Relaxed surfaces of PdBi2 (Pnnm)

Miller indices refer to the conventional cell with roughly a = 5.6 Å, b = 6.9 Å, c = 4.2 Å. A slab's termination, or an adsorbate's site, needn't be the most stable one. Unless it was free, the lattice is the bulk crystal's, which may come from another functional.

A (101) slab (20 Bi and 10 Pd atoms), relaxed in r2SCAN:
30
Lattice="6.894 0 0 0 6.9921 0 0 0 29.1824" pbc="T T F"
Bi 5.843 1.166 7.53
Bi 4.498 4.662 7.53
Pd 3.494 0.075 8.476
Pd 6.847 3.571 8.476
Bi 2.547 2.608 8.679
Bi 0.9 6.104 8.679
Bi 5.973 2.33 10.713
Bi 4.368 5.826 10.713
Pd 3.437 1.41 11.153
Pd 0.01 4.906 11.153
Bi 1.048 0.345 12.009
Bi 2.399 3.841 12.009
Bi 4.392 1.237 13.833
Bi 5.949 4.733 13.833
Pd 0 0.266 14.591
Pd 3.447 3.762 14.591
Bi 0.945 2.791 15.349
Bi 2.502 6.287 15.349
Bi 5.846 0.186 17.174
Bi 4.495 3.682 17.174
Pd 6.884 2.618 18.03
Pd 3.457 6.114 18.03
Bi 2.526 1.697 18.47
Bi 0.921 5.193 18.47
Bi 5.994 1.42 20.504
Bi 4.347 4.916 20.504
Pd 3.4 0.457 20.706
Pd 0.047 3.953 20.706
Bi 2.396 2.861 21.653
Bi 1.051 6.357 21.653

A (110) slab (32 Bi and 16 Pd atoms), relaxed in r2SCAN with the first 28 atoms held:
48
Lattice="8.2257 0 0 0 8.9163 0 0 0 31.9481" pbc="T T F"
Pd 0 3.586 11.602
Pd 4.113 3.586 11.602
Pd 2.056 8.044 11.602
Pd 6.169 8.044 11.602
Bi 2.056 5.36 12.245
Bi 6.169 5.36 12.245
Bi 0 8.328 13.467
Bi 4.113 8.328 13.467
Bi 0 2.43 14.109
Bi 4.113 2.43 14.109
Bi 2.056 5.398 15.331
Bi 6.169 5.398 15.331
Pd 2.056 2.714 15.974
Pd 6.169 2.714 15.974
Pd 0 7.172 15.974
Pd 4.113 7.172 15.974
Bi 2.056 0.029 16.617
Bi 6.169 0.029 16.617
Bi 0 2.997 17.839
Bi 4.113 2.997 17.839
Bi 0 6.016 18.481
Bi 4.113 6.016 18.481
Bi 2.056 0.068 19.703
Bi 6.169 0.068 19.703
Pd 0 1.842 20.346
Pd 4.113 1.842 20.346
Pd 2.056 6.3 20.346
Pd 6.169 6.3 20.346
Bi 1.896 0.71 7.537
Bi 6.032 2.511 7.665
Bi 1.319 4.18 8.983
Pd 3.63 2.162 9.097
Bi 4.553 4.797 9.095
Pd 0.027 1.796 9.173
Bi 0.15 7.862 9.626
Bi 3.92 8.209 9.567
Bi 6.075 1.761 10.84
Bi 1.998 1.765 11.261
Bi 6.111 3.663 20.687
Bi 1.963 3.667 21.108
Bi 4.263 6.482 22.322
Bi 8.033 6.135 22.382
Pd 4.14 3.631 22.775
Bi 0.441 0.631 22.853
Pd 7.743 3.266 22.852
Bi 5.432 1.248 22.965
Bi 1.92 2.916 24.284
Bi 6.008 4.718 24.411

A (010) slab (8 Bi and 4 Pd atoms), relaxed in r2SCAN:
12
Lattice="4.1129 0 0 0 5.6546 0 0 0 26.7281" pbc="T T F"
Bi 0 1.437 7.234
Pd 2.056 2.856 8.359
Bi 0 4.6 9.019
Bi 2.056 1.465 10.685
Pd 0 5.534 11.668
Bi 2.056 3.9 12.595
Bi 0 1.073 14.133
Pd 2.056 2.707 15.06
Bi 0 4.292 16.044
Bi 2.056 1.772 17.709
Pd 0 0.028 18.369
Bi 2.056 4.264 19.494

A (201) slab (40 Bi and 20 Pd atoms), relaxed in r2SCAN with the first 20 atoms held:
60
Lattice="9.9818 0 0 0 13.7879 0 0 0 26.1094" pbc="T T F"
Bi 4.165 0.964 11.068
Bi 4.165 7.858 11.068
Bi 6.096 4.411 11.89
Bi 6.096 11.305 11.89
Pd 3.482 3.447 12.061
Pd 3.482 10.341 12.061
Bi 0.869 2.483 12.233
Bi 0.869 9.377 12.233
Bi 2.799 5.93 13.055
Bi 2.799 12.824 13.055
Pd 0.186 0 13.226
Pd 0.186 6.894 13.226
Bi 7.554 0.964 13.398
Bi 7.554 7.858 13.398
Bi 9.485 4.411 14.22
Bi 9.485 11.305 14.22
Pd 6.872 3.447 14.391
Pd 6.872 10.341 14.391
Bi 4.258 2.483 14.563
Bi 4.258 9.377 14.563
Bi 3.257 2.618 7.228
Bi 5.832 0.892 7.735
Bi 4.729 9.607 7.814
Bi 8.11 12.062 8.202
Bi 0.639 1.146 8.447
Bi 5.744 5.732 8.519
Pd 3.422 7.242 8.599
Pd 3.227 0.188 8.659
Bi 0.819 8.044 8.765
Pd 5.479 12.199 8.961
Pd 4.948 3.15 9.388
Bi 2.633 4.705 9.541
Bi 2.735 11.338 9.518
Bi 7.236 9.35 9.735
Pd 0.115 3.507 9.812
Pd 9.903 10.38 9.769
Bi 7.6 2.446 9.955
Bi 9.396 6.055 10.653
Bi 9.628 13.005 10.664
Pd 6.742 6.866 10.883
Pd 6.852 13.786 10.915
Bi 6.04 5.898 15.117
Bi 6.15 12.801 15.379
Pd 3.569 6.898 15.522
Pd 3.539 13.724 15.561
Bi 0.888 0.854 15.839
Bi 0.933 7.78 15.765
Bi 2.735 11.266 16.509
Pd 0.376 3.487 16.621
Pd 0.165 10.29 16.601
Bi 2.938 4.437 16.664
Bi 7.616 8.81 16.795
Bi 7.565 3.154 17.067
Pd 7.145 0.449 17.379
Pd 7.105 6.089 17.582
Bi 9.337 12.689 17.602
Bi 4.606 1.316 17.773
Bi 9.811 5.869 17.86
Bi 4.752 7.566 17.949
Bi 5.147 4.543 18.884
